Relaxed crystal structures

Th2GeTe (R-3m), relaxed in r2SCAN:
{"group": "R-3m", "cell": {"a": 4.364, "c": 22.044}, "sites": [["Th", "6c", 0, 0, 0.2624], ["Ge", "3a", 0, 0, 0], ["Te", "3b", 0, 0, 0.5]]}

Th2GeTe (R-3m), relaxed in PBEsol:
{"group": "R-3m", "cell": {"a": 4.314, "c": 21.621}, "sites": [["Th", "6c", 0, 0, 0.2607], ["Ge", "3a", 0, 0, 0], ["Te", "3b", 0, 0, 0.5]]}

CaTh2Ge2 (P4/mbm), relaxed in r2SCAN:
{"group": "P4/mbm", "cell": {"a": 8.04, "c": 4.165}, "sites": [["Ca", "2a", 0, 0, 0], ["Th", "4h", 0.1558, 0.6558, 0.5], ["Ge", "4g", 0.3507, 0.8507, 0]]}

Th2GeAs (R-3m), relaxed in r2SCAN:
{"group": "R-3m", "cell": {"a": 4.288, "c": 20.956}, "sites": [["Th", "6c", 0, 0, 0.2512], ["Ge", "3a", 0, 0, 0], ["As", "3b", 0, 0, 0.5]]}

La3Th2Ge3 (P63/mcm), relaxed in r2SCAN:
{"group": "P6_3/mcm", "cell": {"a": 9.084, "c": 6.559}, "sites": [["Th", "4d", "1/3", "2/3", 0], ["La", "6g", 0.2607, 0, 0.25], ["Ge", "6g", 0.6145, 0, 0.25]]}

La2Th2Ge3 (I213), relaxed in r2SCAN:
{"group": "I2_13", "cell": {"a": 9.222}, "sites": [["La", "8a", 0.069, 0.069, 0.069], ["Th", "8a", 0.3166, 0.3166, 0.3166], ["Ge", "12b", 0.3842, 0, 0.25]]}

La5Th3Ge6 (R3), relaxed in r2SCAN:
{"group": "R3", "cell": {"a": 13.072, "c": 8.041}, "sites": [["La", "3a", 0, 0, 0.134], ["La", "3a", 0, 0, 0.6271], ["La", "9b", 0.2134, 0.9249, 0.2853], ["Th", "9b", 0.3808, 0.2566, 0.1212], ["Ge", "9b", 0.8238, 0.0394, 0.4172], ["Ge", "9b", 0.1707, 0.4584, 0.5803]]}

Ca2Th2Ge3 (I213), relaxed in r2SCAN:
{"group": "I2_13", "cell": {"a": 9.138}, "sites": [["Ca", "8a", 0.0695, 0.0695, 0.0695], ["Th", "8a", 0.3103, 0.3103, 0.3103], ["Ge", "12b", 0.3881, 0, 0.25]]}

Ca2Th2Ge3 (P213), no spin, relaxed in r2SCAN:
{"group": "P2_13", "cell": {"a": 9.111}, "sites": [["Ca", "4a", 0.0679, 0.0679, 0.0679], ["Ca", "4a", 0.3114, 0.3114, 0.3114], ["Th", "4a", 0.5637, 0.5637, 0.5637], ["Th", "4a", 0.8206, 0.8206, 0.8206], ["Ge", "12b", 0.3756, -0.0045, 0.2467]]}

La5Th3Ge6 (P1), relaxed in r2SCAN:
{"group": "P1", "cell": {"a": 8.01, "b": 8.041, "c": 8.018, "alpha": 109.46, "beta": 109.35, "gamma": 109.71}, "sites": [["Th", "1a", 0.136, 0.136, 0.136], ["La", "1a", 0.4985, -0.006, 0.3643], ["La", "1a", 0.3622, 0.501, -0.0049], ["La", "1a", -0.0075, 0.3633, 0.5018], ["La", "1a", 0.633, 0.6308, 0.6295], ["Th", "1a", 0.4986, -0.005, 0.8636], ["Th", "1a", 0.8653, 0.504, 0.0045], ["La", "1a", -0.0032, 0.8679, 0.5045], ["Ge", "1a", 0.2418, 0.6174, 0.3721], ["Ge", "1a", 0.3809, 0.2457, 0.6283], ["Ge", "1a", 0.6168, 0.365, 0.2367], ["Ge", "1a", 0.7529, 0.8745, 0.1194], ["Ge", "1a", 0.1244, 0.7542, 0.8807], ["Ge", "1a", 0.8704, 0.127, 0.7635]]}

La5Th3Ge6 (Amm2), relaxed in r2SCAN:
{"group": "Amm2", "cell": {"a": 14.984, "b": 4.517, "c": 11.472}, "sites": [["Th", "4c", 0.2495, 0, 0], ["Th", "2a", 0, 0, 0.9713], ["La", "2b", 0.5, 0, 0.0306], ["La", "4c", 0.1438, 0, 0.6976], ["La", "4c", 0.3523, 0, 0.3015], ["Ge", "2a", 0, 0, 0.2495], ["Ge", "2b", 0.5, 0, 0.7528], ["Ge", "4c", 0.138, 0, 0.4017], ["Ge", "4c", 0.3581, 0, 0.604]]}
